Relaxed structures: Fm-3m ThSe(100) on R-3m Al4C3(0001)

5 cells of ThSe(100) on 9 of Al4C3(0001), with [001] along [10-10]; the film is strained by +1.1% and −2.7% in the plane and +0.5% along its normal. The learned potential PET-MAD placed the film on the substrate, for up to three pairs of terminations. DFT then relaxed up to 6 Å on each side of the interface, with the rest of the substrate held and the rest of the film rigid, and the same atoms of each slab alone.

The interface (108 Al, 81 C, 20 Se and 20 Th atoms), relaxed in r2SCAN+rVV10:
229
Lattice="0 5.7685 0 -14.9869 -2.8842 0 0 0 50.4" pbc="T T F"
Al -11.658 -0.966 7.622
Al -8.328 -0.966 7.622
Al -13.323 1.918 7.622
Al -9.993 1.918 7.622
Al -6.662 1.918 7.622
Al -3.332 1.918 7.622
Al -0.002 1.918 7.622
Al -4.997 4.802 7.622
Al -1.667 4.802 7.622
C -13.323 -0.005 7.858
C -9.993 -0.005 7.858
C -6.663 -0.005 7.858
C -3.332 -0.005 7.858
C -11.658 2.879 7.858
C -8.328 2.879 7.858
C -4.997 2.879 7.858
C -1.667 2.879 7.858
C -0.002 5.763 7.858
Al -13.32 -0.004 9.8
Al -9.989 -0.004 9.8
Al -6.659 -0.004 9.8
Al -3.329 -0.004 9.8
Al -14.985 2.881 9.8
Al -11.655 2.881 9.8
Al -8.324 2.881 9.8
Al -4.994 2.881 9.8
Al -1.663 2.881 9.8
C -11.656 -0.965 10.807
C -8.326 -0.965 10.807
C -13.322 1.919 10.807
C -9.991 1.92 10.807
C -6.661 1.919 10.807
C -3.33 1.919 10.807
C 0 1.919 10.807
C -4.996 4.804 10.807
C -1.665 4.804 10.807
Al -13.32 -1.928 11.788
Al -11.655 0.957 11.788
Al -8.325 0.957 11.788
Al -4.994 0.957 11.788
Al -1.664 0.957 11.788
Al -9.99 3.841 11.788
Al -6.66 3.841 11.788
Al -3.329 3.841 11.788
Al 0.001 3.841 11.788
C -13.322 -1.923 13.697
C -9.991 -1.923 13.697
C -11.656 0.961 13.697
C -8.326 0.961 13.697
C -4.996 0.961 13.697
C -1.665 0.961 13.697
C -6.661 3.846 13.697
C -3.33 3.846 13.697
C 0 3.846 13.697
Al -11.656 -0.961 14.035
Al -8.326 -0.961 14.035
Al -4.996 -0.961 14.035
Al -13.322 1.923 14.035
Al -9.991 1.923 14.035
Al -6.661 1.923 14.035
Al -3.33 1.923 14.035
Al 0 1.923 14.035
Al -1.665 4.807 14.035
Al -13.322 -1.923 15.853
Al -9.991 -1.923 15.853
Al -11.656 0.961 15.853
Al -8.326 0.961 15.853
Al -4.996 0.961 15.853
Al -1.665 0.961 15.853
Al -6.661 3.846 15.853
Al -3.33 3.846 15.853
Al 0 3.846 15.853
C -11.656 -0.961 16.19
C -8.326 -0.961 16.19
C -4.996 -0.961 16.19
C -13.322 1.923 16.19
C -9.991 1.923 16.19
C -6.661 1.923 16.19
C -3.33 1.923 16.19
C 0 1.923 16.19
C -1.665 4.807 16.19
Al -11.656 -0.961 18.102
Al -8.326 -0.961 18.102
Al -4.996 -0.961 18.102
Al -13.322 1.923 18.102
Al -9.991 1.923 18.102
Al -6.661 1.923 18.102
Al -3.33 1.923 18.102
Al 0 1.923 18.102
Al -1.665 4.807 18.102
C -13.322 -1.923 19.094
C -9.991 -1.923 19.094
C -11.656 0.961 19.094
C -8.326 0.961 19.094
C -4.996 0.961 19.094
C -1.665 0.961 19.094
C -6.661 3.846 19.094
C -3.33 3.846 19.094
C 0 3.846 19.094
Al -13.322 0 20.085
Al -9.991 0 20.085
Al -6.661 0 20.085
Al -3.33 0 20.085
Al 0 0 20.085
Al -11.656 2.884 20.085
Al -8.326 2.884 20.085
Al -4.996 2.884 20.085
Al -1.665 2.884 20.085
C -13.322 0 21.997
C -9.991 0 21.997
C -6.661 0 21.997
C -3.33 0 21.997
C 0 0 21.997
C -11.656 2.884 21.997
C -8.326 2.884 21.997
C -4.996 2.884 21.997
C -1.665 2.884 21.997
Al -13.322 -1.923 22.334
Al -9.991 -1.923 22.334
Al -11.656 0.961 22.334
Al -8.326 0.961 22.334
Al -4.996 0.961 22.334
Al -1.665 0.961 22.334
Al -6.661 3.846 22.334
Al -3.33 3.846 22.334
Al 0 3.846 22.334
Al -13.322 0 24.153
Al -9.991 0 24.153
Al -6.661 0 24.153
Al -3.33 0 24.153
Al 0 0 24.153
Al -11.656 2.884 24.153
Al -8.326 2.884 24.153
Al -4.996 2.884 24.153
Al -1.665 2.884 24.153
C -13.322 -1.923 24.49
C -9.991 -1.923 24.49
C -11.656 0.961 24.49
C -8.326 0.961 24.49
C -4.996 0.961 24.49
C -1.665 0.961 24.49
C -6.661 3.846 24.49
C -3.33 3.846 24.49
C 0 3.846 24.49
Al -13.296 -1.92 26.404
Al -11.647 0.923 26.412
Al -4.965 0.938 26.411
Al -8.347 0.999 26.39
Al -1.691 0.965 26.404
Al -10.022 3.823 26.41
Al -3.34 3.807 26.413
Al -6.639 3.881 26.391
Al 0 3.889 26.384
C -13.294 -0.001 27.382
C -10.022 0.006 27.412
C -6.643 -0.003 27.36
C -8.344 2.882 27.361
C -4.965 2.891 27.414
C -1.693 2.884 27.381
C 0 5.766 27.357
C -3.341 0.004 27.457
C -11.646 2.889 27.457
Al -8.344 -0.94 28.292
Al -6.642 1.943 28.294
Al 0 1.969 28.282
Al -13.322 1.91 28.375
Al -1.665 4.795 28.374
Al -11.668 -0.981 28.509
Al -9.988 1.898 28.456
Al -3.318 1.903 28.509
Al -5 4.782 28.458
C -8.333 -0.938 30.173
C -6.656 1.945 30.175
C 0.001 1.971 30.152
C -13.357 1.937 30.299
C -1.631 4.821 30.297
Al -0.001 0.098 30.412
C -9.934 1.911 30.441
C -5.052 4.796 30.445
C -11.682 -0.986 30.544
Al -6.725 0.061 30.461
C -3.304 1.901 30.544
Al -8.263 2.947 30.456
Al -13.388 0.022 30.635
Al -1.597 2.908 30.635
Al -3.321 -0.079 30.718
Al -9.949 -0.043 30.695
Al -11.665 2.803 30.718
Al -5.039 2.841 30.697
Se -14.975 -1.363 33.305
Se -8.9 -1.143 33.275
Th -14.983 1.539 33.316
Se -6.066 1.753 33.275
Se -12.046 1.901 33.26
Se -2.928 4.782 33.26
Th -11.916 -0.988 33.407
Th -3.05 1.894 33.407
Th -5.844 -1.116 33.456
Th -9.128 1.759 33.452
Th -14.972 -1.077 36.178
Th -9.035 -1.094 36.182
Th -11.918 1.771 36.177
Th -5.923 1.789 36.182
Th -3.045 4.652 36.177
Se -14.974 1.81 36.41
Se -12.006 -1.117 36.491
Se -6.041 -1.097 36.496
Se -8.919 1.788 36.493
Se -2.952 1.764 36.49
Se -14.975 -1.105 39.14
Se -8.98 -1.105 39.14
Se -11.978 1.779 39.14
Se -5.983 1.779 39.14
Se -2.986 4.663 39.14
Th -11.977 -1.105 39.55
Th -5.982 -1.105 39.55
Th -14.975 1.779 39.55
Th -8.98 1.779 39.55
Th -2.985 1.779 39.55
Th -14.977 -1.134 42.012
Th -8.982 -1.134 42.012
Th -11.98 1.75 42.012
Th -5.985 1.75 42.012
Th -2.988 4.634 42.012
Se -11.982 -1.134 42.662
Se -5.987 -1.134 42.662
Se -14.98 1.75 42.662
Se -8.985 1.75 42.662
Se -2.99 1.75 42.662

The strained slab of Fm-3m ThSe(100) alone (20 Se and 20 Th atoms), relaxed in r2SCAN+rVV10:
40
Lattice="0 5.7685 0 -14.9869 -2.8842 0 0 0 23.04" pbc="T T F"
Se -14.951 -0.903 6.699
Se -8.956 -0.903 6.699
Se -11.954 1.981 6.699
Se -5.959 1.981 6.699
Se -2.962 4.865 6.699
Th -11.954 -0.903 7.364
Th -5.959 -0.903 7.364
Th -14.951 1.981 7.364
Th -8.957 1.981 7.364
Th -2.962 1.981 7.364
Th -14.95 -0.898 9.845
Th -8.956 -0.898 9.845
Th -11.953 1.986 9.845
Th -5.958 1.986 9.845
Th -2.961 4.87 9.845
Se -11.953 -0.898 10.287
Se -5.958 -0.898 10.287
Se -14.95 1.986 10.287
Se -8.956 1.986 10.287
Se -2.961 1.986 10.287
Se -14.953 -0.895 12.875
Se -8.958 -0.895 12.875
Se -11.955 1.989 12.875
Se -5.961 1.989 12.875
Se -2.963 4.874 12.875
Th -11.955 -0.895 13.286
Th -5.96 -0.895 13.286
Th -14.952 1.989 13.286
Th -8.957 1.989 13.286
Th -2.962 1.989 13.286
Th -14.955 -0.924 15.747
Th -8.96 -0.924 15.747
Th -11.957 1.96 15.747
Th -5.963 1.96 15.747
Th -2.965 4.845 15.747
Se -11.96 -0.924 16.398
Se -5.965 -0.924 16.398
Se -14.957 1.961 16.398
Se -8.962 1.961 16.398
Se -2.968 1.961 16.398
